Relaxed structures from a DFT study of these cases:
- the reaction O-H* + Ru(tmm)(CO)3 → O-Ru(CO)3(tmm·H)* (Ru(tmm)(CO)3 = tricarbonyl(trimethylenemethane)ruthenium) at a full inhibitor layer of acetic acid (bound by AcOH + OH* → C2H3O2* + H2O; 3.4 per nm²), less one molecule per cell, on amorphous SiO2 with 4.1 OH per nm²
- the reaction Ru(tmm)(CO)3 → Ru(tmm)(CO)2* + CO (Ru(tmm)(CO)3 = tricarbonyl(trimethylenemethane)ruthenium) at a full inhibitor layer of acetic acid (bound by AcOH + OH* → C2H3O2* + H2O; 3.4 per nm²) on amorphous SiO2 with 4.1 OH per nm²
- tricarbonyl(trimethylenemethane)ruthenium adsorbed on a full inhibitor layer of acetic acid (bound by AcOH + OH* → C2H3O2* + H2O; 3.4 per nm²), less one molecule per cell, on amorphous SiO2 with 4.1 OH per nm²
- the reaction Ru(tmm)(CO)3 → Ru(tmm)(CO)2* + CO (Ru(tmm)(CO)3 = tricarbonyl(trimethylenemethane)ruthenium) at a full inhibitor layer of acetic acid (bound by AcOH + OH* → C2H3O2* + H2O; 3.4 per nm²), less one molecule per cell, on amorphous SiO2 with 4.1 OH per nm²
- the reaction [C2H3O2]* + Ru(tmm)(CO)3 → [C2H3O2]Ru(tmm)(CO)2* + CO (Ru(tmm)(CO)3 = tricarbonyl(trimethylenemethane)ruthenium) at a full inhibitor layer of acetic acid (bound by AcOH + OH* → C2H3O2* + H2O; 3.4 per nm²), less one molecule per cell, on amorphous SiO2 with 4.1 OH per nm²
- the reaction O-H* + Ru(tmm)(CO)3 → O-Ru(CO)3(tmm·H)* (Ru(tmm)(CO)3 = tricarbonyl(trimethylenemethane)ruthenium) at a full inhibitor layer of acetic acid (bound by AcOH + OH* → C2H3O2* + H2O; 3.4 per nm²) on amorphous SiO2 with 4.1 OH per nm²
- tricarbonyl(trimethylenemethane)ruthenium adsorbed on a full inhibitor layer of acetic acid (bound by AcOH + OH* → C2H3O2* + H2O; 3.4 per nm²) on amorphous SiO2 with 4.1 OH per nm²
- the reaction [C2H3O2]* + Ru(tmm)(CO)3 → [C2H3O2]Ru(tmm)(CO)2* + CO (Ru(tmm)(CO)3 = tricarbonyl(trimethylenemethane)ruthenium) at a full inhibitor layer of acetic acid (bound by AcOH + OH* → C2H3O2* + H2O; 3.4 per nm²) on amorphous SiO2 with 4.1 OH per nm²

They can include metastable forms and reference structures, such as a clean host or a free molecule. Learned potentials proposed many of the starting structures, and made any amorphous part.

A slab (C17H28O68RuSi29), relaxed in r2SCAN+rVV10 with the first 34 atoms held:
143
Lattice="12.0481 0 0 -0.1842 12.0409 0 0 0 30" pbc="T T F"
H 6.495 8.504 6
H 1.397 2.37 6.221
H 5.891 4.253 6.189
H 11.44 11.547 6.236
O 0.269 11.591 6.618
O 0.771 2.226 6.933
O 8.161 3.645 7.092
H 10.633 4.226 7.212
Si 6.606 3.958 7.436
Si 6.571 8.685 7.449
Si 0.771 0.764 7.654
O 7.192 10.182 7.744
H 2.94 4.14 7.884
Si 9.444 3.98 8.027
O 5.941 2.668 8.148
O 7.549 7.546 8.092
O 5.076 8.57 8.086
O 2.237 0.405 8.21
O 6.488 5.182 8.481
O 9.145 0.083 8.704
O 11.695 0.874 8.784
O 9.067 5.368 8.81
O 3.884 10.753 8.875
O 9.703 2.679 8.951
Si 7.654 6.183 8.968
Si 7.948 10.878 9.001
Si 3.326 0.06 9.346
Si 10.2 1.178 9.301
Si 4.285 9.267 9.312
O 8.806 9.659 9.647
O 2.968 8.441 9.835
O 6.863 11.426 10.101
O 5.329 9.28 10.562
O 2.308 11.819 10.685
Si 3.003 4.299 9.33
O 3.006 5.895 9.469
O 4.473 1.163 9.659
Si 5.353 2.519 9.658
O 4.372 3.746 9.989
O 1.791 3.592 10.142
O 7.31 6.46 10.519
Si 2.847 7.023 10.583
O 6.538 2.639 10.772
O 10.344 1.108 10.908
Si 9.202 9.476 11.213
O 1.418 6.779 11.312
O 10.684 10.014 11.468
O 11.743 3.288 11.584
O 4.14 7.035 11.582
Si 1.316 3.318 11.672
O 9.015 7.964 11.735
Si 7.108 11.478 11.712
O 9.045 3.175 11.768
Si 10.463 2.373 11.928
Si 4.976 8.402 11.921
Si 7.602 2.454 11.972
Si 7.674 7.079 11.958
Si 2.009 0.295 12.135
O 7.913 0.873 12.072
O 8.19 10.367 12.092
O 1.97 1.925 12.207
O 0.328 11.801 12.314
O 6.413 7.954 12.522
O 1.761 4.571 12.63
Si 1.229 6.106 12.79
Si 11.423 10.606 12.775
O 5.882 11.256 12.751
O 4.004 9.24 12.899
O 7.987 5.922 13.03
O 2.801 11.623 13.21
O 0.202 9.338 13.333
O 10.73 1.826 13.422
O 11.766 6.07 13.408
O 7.062 2.837 13.46
O 1.966 7.233 13.717
O 10.356 11.246 13.847
Si 3.355 10.297 13.949
H 5.63 4.821 14.005
H 5.078 6.453 14.336
Si 1.143 8.496 14.348
Si 10.248 0.691 14.447
Si 5.898 11.348 14.391
Si 8.552 5.719 14.528
O 9.19 4.244 14.627
O 6.152 0.842 14.831
O 8.716 1.046 14.821
Si 7.348 1.914 14.775
C 5.208 5.463 14.78
Si 11.291 6.523 14.905
O 9.71 6.822 14.862
O 2.238 9.554 14.861
O 7.173 10.438 14.918
O 4.532 10.731 14.958
H 4.244 5.08 15.107
O 1.02 0.409 15.166
O 0.092 7.826 15.402
H 9.39 3.915 15.534
O 1.613 5.011 15.599
O 7.405 6.005 15.654
H 9.462 9.688 15.782
O 10.989 0.752 15.929
C 6.139 5.564 15.944
O 11.489 5.329 16.04
C 0.249 0.427 16.092
O 7.177 2.803 16.135
C 7.518 10.432 16.24
C 0.639 4.736 16.259
H 4.508 8.224 16.42
H 8.341 8.494 16.402
C 8.67 9.529 16.515
H 3.17 6.967 16.557
C 3.659 7.84 16.973
O 9.157 3.224 17.094
O 5.852 5.341 17.085
O 6.917 11.089 17.052
C 7.983 2.948 17.214
H 11.762 3.115 17.27
H 1.513 3.186 17.417
C 0.589 3.756 17.38
C 0.586 0.071 17.502
H 9.024 9.681 17.531
H 1.663 0.101 17.643
H 0.054 11.09 17.68
C 2.896 8.759 17.761
H 4.507 10.213 17.872
H 0.069 0.719 18.207
H 1.348 7.3 18.179
H 0.459 4.302 18.318
C 3.658 9.789 18.393
H 6.894 1.725 18.532
C 7.262 2.753 18.496
H 6.395 3.414 18.513
C 1.888 8.152 18.575
O 7.052 7.813 18.958
C 5.914 7.752 19.071
H 3.164 10.434 19.111
Ru 4.006 7.708 19.171
H 7.921 2.954 19.335
O 3.682 4.674 19.332
C 3.829 5.809 19.297
H 1.352 8.765 19.289
C 3.847 8.103 21.035
O 3.723 8.373 22.141

A slab (C17H28O68RuSi29), relaxed in r2SCAN+rVV10 with the first 34 atoms held:
143
Lattice="12.0481 0 0 -0.1842 12.0409 0 0 0 30" pbc="T T F"
H 6.495 8.504 6
H 1.397 2.37 6.221
H 5.891 4.253 6.189
H 11.44 11.547 6.236
O 0.269 11.591 6.618
O 0.771 2.226 6.933
O 8.161 3.645 7.092
H 10.633 4.226 7.212
Si 6.606 3.958 7.436
Si 6.571 8.685 7.449
Si 0.771 0.764 7.654
O 7.192 10.182 7.744
H 2.94 4.14 7.884
Si 9.444 3.98 8.027
O 5.941 2.668 8.148
O 7.549 7.546 8.092
O 5.076 8.57 8.086
O 2.237 0.405 8.21
O 6.488 5.182 8.481
O 9.145 0.083 8.704
O 11.695 0.874 8.784
O 9.067 5.368 8.81
O 3.884 10.753 8.875
O 9.703 2.679 8.951
Si 7.654 6.183 8.968
Si 7.948 10.878 9.001
Si 3.326 0.06 9.346
Si 10.2 1.178 9.301
Si 4.285 9.267 9.312
O 8.806 9.659 9.647
O 2.968 8.441 9.835
O 6.863 11.426 10.101
O 5.329 9.28 10.562
O 2.308 11.819 10.685
Si 3.005 4.299 9.329
O 3.01 5.894 9.467
O 4.473 1.163 9.66
Si 5.354 2.519 9.656
O 4.374 3.747 9.989
O 1.796 3.586 10.14
O 7.307 6.459 10.519
Si 2.846 7.023 10.582
O 6.544 2.647 10.76
O 10.338 1.105 10.908
Si 9.199 9.476 11.216
O 1.414 6.774 11.302
O 10.685 10 11.486
O 11.748 3.28 11.575
O 4.135 7.038 11.585
Si 1.321 3.314 11.67
O 9.006 7.965 11.739
Si 7.108 11.486 11.709
O 9.051 3.179 11.766
Si 10.466 2.372 11.925
Si 4.973 8.404 11.923
Si 7.603 2.466 11.964
Si 7.666 7.078 11.96
Si 1.999 0.291 12.133
O 7.907 0.883 12.068
O 8.19 10.375 12.092
O 1.977 1.922 12.212
O 0.304 11.829 12.301
O 6.409 7.957 12.524
O 1.757 4.569 12.626
O 5.872 11.266 12.736
Si 1.22 6.103 12.781
Si 11.425 10.62 12.781
O 4.005 9.245 12.903
O 7.969 5.919 13.033
O 2.753 11.596 13.228
O 0.249 9.383 13.341
O 10.738 1.828 13.42
O 7.053 2.862 13.444
O 11.752 6.071 13.386
O 1.957 7.228 13.706
O 10.344 11.249 13.846
H 5.564 4.905 14.029
Si 3.346 10.285 13.965
Si 10.231 0.697 14.437
H 5.068 6.538 14.437
Si 1.149 8.494 14.35
Si 5.884 11.377 14.373
Si 8.537 5.72 14.532
O 9.179 4.247 14.635
O 6.127 0.872 14.804
O 8.694 1.054 14.78
Si 7.334 1.933 14.755
C 5.177 5.528 14.839
O 9.696 6.828 14.846
Si 11.277 6.526 14.883
O 2.281 9.497 14.905
O 7.157 10.466 14.908
O 4.528 10.755 14.952
H 4.211 5.157 15.173
O 0.949 0.151 15.315
O 0.074 7.829 15.377
H 9.377 3.923 15.544
O 1.596 5.005 15.565
O 7.4 6.011 15.666
H 9.437 9.576 15.661
O 10.937 0.79 15.931
O 11.476 5.333 16.017
C 6.141 5.558 15.98
O 7.182 2.811 16.12
C 0.154 0.377 16.192
C 0.625 4.74 16.231
C 7.595 10.507 16.195
H 8.266 8.516 16.413
C 8.686 9.525 16.449
H 5.112 8.893 16.561
H 3.829 7.58 16.678
O 7.111 11.256 17.01
O 9.149 3.214 17.108
O 5.892 5.275 17.116
C 7.981 2.907 17.209
C 4.52 8.24 17.19
H 11.726 3.148 17.266
H 1.48 3.165 17.372
C 0.573 3.763 17.356
H 9.127 9.699 17.427
C 0.4 0.208 17.654
O 4.156 0.106 17.852
H 1.468 0.22 17.855
H 11.864 11.275 17.947
H 11.923 0.964 18.233
O 0.682 8.866 18.21
H 0.48 4.316 18.294
C 3.829 11.086 18.254
H 6.885 1.594 18.429
C 7.261 2.619 18.472
H 6.398 3.284 18.532
C 5.024 7.847 18.467
C 1.784 9.055 18.47
H 6.428 9.506 18.58
H 3.404 6.453 18.801
Ru 3.614 9.307 18.936
C 5.797 8.835 19.149
H 7.917 2.756 19.326
C 4.086 7.141 19.283
H 6.099 8.64 20.171
H 4.355 6.91 20.306
C 3.325 9.788 20.761
O 3.191 10.035 21.872

A slab (C17H28O68RuSi29), relaxed in r2SCAN+rVV10 with the first 34 atoms held:
143
Lattice="12.0481 0 0 -0.1842 12.0409 0 0 0 30" pbc="T T F"
H 6.495 8.504 6
H 1.397 2.37 6.221
H 5.891 4.253 6.189
H 11.44 11.547 6.235
O 0.269 11.591 6.618
O 0.771 2.226 6.933
O 8.161 3.645 7.092
H 10.633 4.226 7.212
Si 6.606 3.958 7.436
Si 6.571 8.685 7.449
Si 0.771 0.764 7.654
O 7.192 10.182 7.744
H 2.94 4.14 7.884
Si 9.444 3.98 8.027
O 5.941 2.668 8.148
O 7.549 7.546 8.092
O 5.076 8.57 8.086
O 2.237 0.405 8.21
O 6.488 5.182 8.481
O 9.145 0.083 8.704
O 11.695 0.874 8.784
O 9.067 5.368 8.81
O 3.884 10.753 8.875
O 9.703 2.679 8.951
Si 7.654 6.183 8.968
Si 7.948 10.878 9.001
Si 3.326 0.06 9.346
Si 10.2 1.178 9.301
Si 4.285 9.267 9.312
O 8.806 9.659 9.647
O 2.968 8.441 9.835
O 6.863 11.426 10.101
O 5.329 9.28 10.562
O 2.308 11.819 10.685
Si 3.018 4.309 9.32
O 3.065 5.903 9.436
Si 5.348 2.516 9.648
O 4.472 1.16 9.657
O 4.371 3.74 9.994
O 1.796 3.617 10.129
O 7.375 6.388 10.565
Si 2.849 7.017 10.557
O 6.544 2.645 10.736
O 10.329 1.104 10.912
O 1.386 6.742 11.204
Si 9.189 9.467 11.223
O 11.752 3.283 11.55
O 10.674 10 11.508
O 4.109 7.044 11.593
O 9.057 3.216 11.656
Si 1.323 3.337 11.654
Si 7.111 11.499 11.702
O 8.999 7.962 11.76
Si 10.453 2.404 11.886
Si 7.619 2.511 11.923
Si 4.967 8.406 11.922
Si 7.685 7.037 12.024
Si 1.963 0.303 12.117
O 7.868 0.916 12.107
O 8.2 10.397 12.086
O 1.975 1.941 12.195
O 0.255 11.872 12.286
O 6.402 7.937 12.493
O 1.73 4.605 12.608
Si 1.182 6.149 12.711
O 5.851 11.196 12.663
Si 11.337 10.703 12.803
O 4.015 9.248 12.921
O 2.692 11.582 13.205
O 7.978 6.013 13.258
O 11.715 6.124 13.318
O 10.619 1.961 13.431
O 7.156 3.053 13.382
O 0.116 9.508 13.509
O 1.895 7.351 13.558
O 10.211 11.398 13.782
Si 3.336 10.3 13.957
H 4.798 3.388 14.185
H 5.648 5.846 14.244
Si 1.118 8.549 14.35
Si 5.825 11.459 14.277
Si 10.086 0.82 14.431
O 6.015 1.002 14.433
H 4.221 6.891 14.48
Si 7.172 2.076 14.682
Si 11.294 6.543 14.841
O 8.593 1.295 14.875
Si 8.276 6.318 14.866
C 5.131 6.505 14.939
O 9.771 6.991 14.883
O 2.271 9.524 14.903
O 7.152 10.75 14.946
O 4.478 10.892 14.912
O 0.917 0.529 15.13
H 3.952 2.22 15.187
C 4.378 3.226 15.177
O 7.297 7.608 15.243
O 1.644 5.179 15.337
H 3.588 3.947 15.368
C 5.962 7.655 15.434
O 0.16 7.77 15.406
H 4.812 5.931 15.811
O 10.869 0.77 15.894
O 11.516 5.223 15.852
C 0.121 0.398 16.024
O 6.672 2.891 16.006
C 0.718 4.716 15.96
O 8.193 5.207 15.992
O 5.483 8.587 16.027
H 9.215 9.909 16.069
C 5.403 3.32 16.27
C 7.37 10.979 16.27
H 1.674 2.941 16.599
H 9.598 3.24 16.566
C 8.458 10.133 16.818
C 0.849 3.575 16.914
O 6.72 11.779 16.896
H 11.971 3.01 16.984
H 7.98 9.189 17.084
H 8.444 2.104 17.309
O 5.152 3.748 17.366
H 11.786 10.886 17.439
C 0.233 11.859 17.367
C 9.302 2.74 17.49
H 1.304 11.729 17.49
H 8.882 10.591 17.708
H 10.127 2.106 17.816
C 9.449 7.272 17.75
O 10.297 8.037 17.796
H 1.093 3.975 17.901
Ru 8.26 5.815 18.124
C 6.394 6.381 18.056
H 0.003 0.444 18.158
H 10.934 4.668 18.261
O 5.321 6.673 18.29
C 9.041 3.72 18.577
H 6.969 3.203 18.756
C 10.043 4.679 18.872
C 7.767 3.81 19.162
H 10.193 5.033 19.885
C 8.222 6.445 19.857
H 7.645 4.124 20.192
O 8.196 6.866 20.921

A slab (C10H22O65Si29), relaxed in r2SCAN+rVV10 with the first 34 atoms held:
126
Lattice="12.0481 0 0 -0.1842 12.0409 0 0 0 27.5" pbc="T T F"
H 6.495 8.504 6
H 1.397 2.37 6.221
H 5.891 4.253 6.189
H 11.44 11.547 6.235
O 0.269 11.591 6.618
O 0.771 2.226 6.933
O 8.161 3.645 7.092
H 10.633 4.226 7.212
Si 6.606 3.958 7.436
Si 6.571 8.685 7.449
Si 0.771 0.764 7.654
O 7.192 10.182 7.743
H 2.94 4.14 7.884
Si 9.444 3.98 8.027
O 5.941 2.668 8.148
O 7.549 7.546 8.092
O 5.076 8.57 8.086
O 2.237 0.405 8.21
O 6.488 5.182 8.481
O 9.145 0.083 8.704
O 11.695 0.874 8.784
O 9.067 5.368 8.81
O 3.884 10.753 8.875
O 9.703 2.679 8.951
Si 7.654 6.183 8.968
Si 7.948 10.878 9
Si 3.326 0.06 9.347
Si 10.2 1.178 9.301
Si 4.285 9.267 9.312
O 8.806 9.659 9.647
O 2.968 8.441 9.835
O 6.863 11.426 10.101
O 5.329 9.28 10.562
O 2.308 11.819 10.685
Si 3.002 4.295 9.329
O 2.996 5.889 9.476
O 4.473 1.164 9.66
Si 5.353 2.52 9.656
O 4.374 3.749 9.989
O 1.795 3.569 10.133
O 7.306 6.457 10.519
Si 2.842 7.025 10.584
O 6.542 2.645 10.763
O 10.338 1.104 10.908
Si 9.199 9.473 11.215
O 1.41 6.788 11.308
O 10.687 9.99 11.485
O 11.746 3.28 11.574
O 4.133 7.038 11.584
Si 1.319 3.308 11.664
O 9.004 7.963 11.738
Si 7.108 11.484 11.711
O 9.049 3.177 11.766
Si 10.465 2.371 11.924
Si 4.971 8.404 11.922
Si 7.602 2.463 11.965
Si 7.664 7.078 11.959
Si 1.999 0.287 12.134
O 7.907 0.882 12.071
O 8.193 10.374 12.091
O 1.971 1.918 12.215
O 0.306 11.816 12.297
O 6.408 7.958 12.523
O 1.759 4.571 12.608
O 5.879 11.262 12.746
Si 1.22 6.101 12.781
Si 11.424 10.611 12.781
O 4.006 9.243 12.905
O 7.965 5.923 13.036
O 2.758 11.593 13.225
O 10.738 1.827 13.42
O 7.055 2.861 13.446
O 11.753 6.071 13.387
O 0.24 9.375 13.354
O 1.958 7.221 13.714
O 10.343 11.248 13.842
Si 3.351 10.284 13.968
H 5.6 4.817 14.081
H 5.103 6.479 14.334
Si 10.232 0.695 14.436
Si 1.153 8.488 14.357
Si 5.888 11.376 14.384
Si 8.542 5.717 14.529
O 9.189 4.245 14.614
O 6.129 0.876 14.808
O 8.701 1.066 14.791
Si 7.335 1.937 14.76
C 5.197 5.508 14.824
Si 11.281 6.52 14.887
O 9.701 6.824 14.852
O 2.279 9.5 14.906
O 7.158 10.476 14.933
O 4.528 10.757 14.958
O 0.973 0.258 15.227
H 4.219 5.176 15.164
O 0.082 7.82 15.391
H 9.398 3.909 15.515
O 1.568 4.917 15.484
O 7.416 5.994 15.678
H 9.441 9.587 15.719
O 10.951 0.755 15.929
O 11.478 5.321 16.015
C 6.127 5.636 15.986
C 0.185 0.366 16.132
O 7.168 2.826 16.124
C 0.61 4.674 16.175
C 7.603 10.538 16.222
H 8.237 8.526 16.412
C 8.667 9.527 16.486
O 7.161 11.328 17.017
H 11.719 3.043 17.15
O 9.166 3.195 17.071
O 5.827 5.503 17.138
C 7.983 2.961 17.196
H 1.47 3.083 17.284
C 0.555 3.669 17.274
H 9.083 9.677 17.478
C 0.47 0.067 17.567
H 1.358 12.032 17.725
H 11.866 11.151 17.813
H 0.023 0.818 18.216
H 0.435 4.191 18.226
H 6.815 1.825 18.526
C 7.259 2.822 18.483
H 6.447 3.551 18.499
H 7.937 2.979 19.316

A slab (C17H28O68RuSi29), relaxed in r2SCAN+rVV10 with the first 34 atoms held:
143
Lattice="12.0481 0 0 -0.1842 12.0409 0 0 0 30" pbc="T T F"
H 6.495 8.504 6
H 1.397 2.37 6.221
H 5.891 4.253 6.189
H 11.44 11.547 6.235
O 0.269 11.591 6.618
O 0.771 2.226 6.933
O 8.161 3.645 7.092
H 10.633 4.226 7.212
Si 6.606 3.958 7.436
Si 6.571 8.685 7.449
Si 0.771 0.764 7.654
O 7.192 10.182 7.744
H 2.94 4.14 7.884
Si 9.444 3.98 8.027
O 5.941 2.668 8.148
O 7.549 7.546 8.092
O 5.076 8.57 8.086
O 2.237 0.405 8.21
O 6.488 5.182 8.481
O 9.145 0.083 8.704
O 11.695 0.874 8.784
O 9.067 5.368 8.81
O 3.884 10.753 8.875
O 9.703 2.679 8.951
Si 7.654 6.183 8.968
Si 7.948 10.878 9.001
Si 3.326 0.06 9.346
Si 10.2 1.178 9.301
Si 4.285 9.267 9.312
O 8.806 9.659 9.647
O 2.968 8.441 9.835
O 6.863 11.426 10.101
O 5.329 9.28 10.562
O 2.308 11.819 10.685
Si 2.993 4.291 9.33
O 2.949 5.883 9.502
O 4.468 1.169 9.66
Si 5.349 2.526 9.655
O 4.373 3.759 9.982
O 1.796 3.534 10.12
O 7.295 6.459 10.517
Si 2.827 7.033 10.599
O 6.538 2.654 10.76
O 10.324 1.097 10.906
Si 9.203 9.464 11.218
O 1.401 6.838 11.346
O 11.737 3.275 11.549
O 10.703 9.938 11.513
O 4.128 7.04 11.586
Si 1.309 3.303 11.651
O 8.987 7.956 11.743
Si 7.114 11.485 11.706
O 9.046 3.178 11.755
Si 10.458 2.37 11.915
Si 4.961 8.408 11.922
Si 7.595 2.474 11.964
Si 7.645 7.075 11.962
Si 1.976 0.285 12.125
O 7.888 0.89 12.077
O 8.214 10.39 12.085
O 1.96 1.917 12.223
O 0.274 11.838 12.256
O 6.398 7.971 12.523
O 1.737 4.584 12.571
O 5.878 11.236 12.725
Si 1.19 6.103 12.793
Si 11.437 10.617 12.783
O 3.972 9.237 12.902
O 7.918 5.907 13.035
O 2.693 11.568 13.241
O 10.749 1.828 13.406
O 7.06 2.884 13.444
O 11.709 6.09 13.368
O 0.342 9.436 13.351
O 1.929 7.187 13.775
O 10.34 11.248 13.83
H 5.411 4.983 14.014
Si 3.339 10.281 13.971
Si 10.24 0.699 14.424
H 5.239 6.7 14.358
Si 1.145 8.485 14.381
Si 5.907 11.371 14.36
Si 8.5 5.68 14.524
O 9.216 4.237 14.593
Si 7.341 1.943 14.746
O 6.143 0.873 14.766
O 8.711 1.076 14.78
C 5.139 5.703 14.789
O 9.628 6.827 14.833
Si 11.21 6.538 14.859
O 7.185 10.491 14.91
O 4.526 10.787 14.923
C 3.666 2.546 14.998
O 2.321 9.45 14.981
H 4.114 5.531 15.105
O 1.393 4.674 15.338
O -0.008 7.862 15.349
O 0.71 11.967 15.282
H 9.386 3.896 15.503
O 7.379 5.854 15.691
H 9.547 9.819 15.688
O 3.142 1.996 15.831
O 10.977 0.807 15.903
O 11.431 5.384 16.024
C 6.063 5.583 15.955
O 7.161 2.807 16.118
C 0.496 4.621 16.145
C 0.164 0.314 16.162
C 7.629 10.591 16.201
H 8.452 8.661 16.413
C 8.791 9.697 16.464
O 5.929 8.357 16.632
H 1.613 6.67 16.846
C 4.83 8.644 16.835
O 7.106 11.332 16.993
O 9.146 3.21 17.07
O 5.738 5.31 17.076
C 7.972 2.933 17.194
Ru 3.077 9.039 17.344
H 1.359 3.165 17.418
H 11.607 3.163 17.365
C 0.463 3.774 17.367
H 9.199 9.904 17.449
C 2.397 6.911 17.549
C 0.496 0.284 17.615
H 3.208 6.197 17.64
H 1.448 0.79 17.771
H 0.256 8.553 17.767
C 3.448 10.846 17.756
H 0.475 11.281 17.893
O 3.718 11.902 18.125
H 11.762 0.724 18.226
H 0.403 4.428 18.24
C 1.093 8.776 18.42
H 6.828 1.716 18.472
C 7.256 2.721 18.475
H 6.429 3.432 18.522
C 2.086 7.775 18.636
H 0.909 9.483 19.22
H 7.931 2.855 19.314
C 3.26 8.269 19.323
H 4.1 7.598 19.454
H 3.129 9.011 20.102

A slab (C16H28O67RuSi29), relaxed in r2SCAN+rVV10 with the first 34 atoms held:
141
Lattice="12.0481 0 0 -0.1842 12.0409 0 0 0 30" pbc="T T F"
H 6.495 8.504 6
H 1.397 2.37 6.221
H 5.891 4.253 6.189
H 11.44 11.547 6.235
O 0.269 11.591 6.618
O 0.771 2.226 6.933
O 8.161 3.645 7.092
H 10.633 4.226 7.212
Si 6.606 3.958 7.436
Si 6.571 8.685 7.449
Si 0.771 0.764 7.654
O 7.192 10.182 7.744
H 2.94 4.14 7.884
Si 9.444 3.98 8.027
O 5.941 2.668 8.148
O 7.549 7.546 8.092
O 5.076 8.57 8.086
O 2.237 0.405 8.21
O 6.488 5.182 8.481
O 9.145 0.083 8.704
O 11.695 0.874 8.784
O 9.067 5.368 8.81
O 3.884 10.753 8.875
O 9.703 2.679 8.951
Si 7.654 6.183 8.968
Si 7.948 10.878 9.001
Si 3.326 0.06 9.346
Si 10.2 1.178 9.301
Si 4.285 9.267 9.312
O 8.806 9.659 9.647
O 2.968 8.441 9.835
O 6.863 11.426 10.101
O 5.329 9.28 10.562
O 2.308 11.819 10.685
Si 2.991 4.29 9.329
O 2.949 5.881 9.5
O 4.469 1.168 9.66
Si 5.348 2.525 9.654
O 4.37 3.757 9.984
O 1.792 3.53 10.112
O 7.298 6.458 10.518
Si 2.827 7.032 10.596
O 6.539 2.657 10.757
O 10.325 1.098 10.907
Si 9.2 9.466 11.219
O 1.398 6.84 11.339
O 10.7 9.942 11.514
Si 1.312 3.301 11.647
O 11.74 3.275 11.554
O 4.127 7.038 11.585
O 8.985 7.958 11.744
Si 7.112 11.489 11.706
O 9.048 3.181 11.754
Si 10.459 2.371 11.916
Si 4.961 8.406 11.922
Si 7.597 2.477 11.959
Si 7.646 7.073 11.964
Si 1.977 0.286 12.126
O 7.891 0.893 12.072
O 8.21 10.391 12.087
O 1.966 1.918 12.219
O 0.274 11.84 12.26
O 6.395 7.963 12.526
O 1.748 4.586 12.557
O 5.874 11.249 12.723
Si 1.197 6.102 12.786
Si 11.435 10.619 12.784
O 3.975 9.235 12.904
O 7.927 5.909 13.038
O 2.689 11.562 13.239
O 10.743 1.83 13.409
O 7.056 2.889 13.437
O 11.716 6.085 13.363
O 0.333 9.436 13.359
O 1.935 7.192 13.764
O 10.343 11.251 13.834
H 5.497 4.897 14.041
Si 3.339 10.279 13.97
Si 10.228 0.701 14.425
H 5.133 6.579 14.39
Si 1.146 8.481 14.379
Si 5.897 11.39 14.359
Si 8.507 5.681 14.528
O 9.21 4.231 14.597
Si 7.331 1.95 14.742
O 6.121 0.894 14.762
O 8.696 1.076 14.768
C 5.149 5.577 14.822
O 9.645 6.816 14.842
Si 11.226 6.524 14.859
O 7.18 10.514 14.908
O 4.524 10.789 14.922
O 2.317 9.451 14.979
H 4.149 5.298 15.146
O 0.911 0.018 15.325
O 1.431 4.685 15.3
O 0.006 7.847 15.353
H 9.386 3.893 15.505
O 7.388 5.878 15.693
H 9.534 9.817 15.683
O 10.942 0.799 15.914
O 11.461 5.353 16.007
C 6.087 5.568 15.984
O 7.165 2.82 16.113
C 0.531 4.593 16.1
C 0.133 0.329 16.193
C 7.622 10.606 16.199
H 8.429 8.668 16.407
C 8.777 9.701 16.459
O 5.912 8.369 16.589
C 4.816 8.651 16.813
H 1.635 6.643 16.867
O 7.106 11.349 16.993
O 9.15 3.205 17.072
O 5.781 5.353 17.123
C 7.975 2.929 17.192
H 1.385 3.059 17.282
H 11.63 3.12 17.298
C 0.507 3.698 17.287
Ru 3.066 9.037 17.339
H 9.188 9.903 17.445
C 2.419 6.899 17.564
C 0.395 0.215 17.658
H 3.241 6.199 17.657
C 3.404 10.857 17.722
H 0.256 8.512 17.783
H 1.365 0.652 17.888
H 0.294 11.192 17.892
O 3.651 11.93 18.057
H 0.506 4.319 18.186
H 11.655 0.669 18.252
C 1.094 8.753 18.428
H 6.832 1.698 18.456
C 7.257 2.704 18.469
H 6.429 3.413 18.521
C 2.103 7.768 18.646
H 0.905 9.462 19.225
H 7.93 2.833 19.311
C 3.271 8.285 19.322
H 4.123 7.628 19.454
H 3.133 9.03 20.097
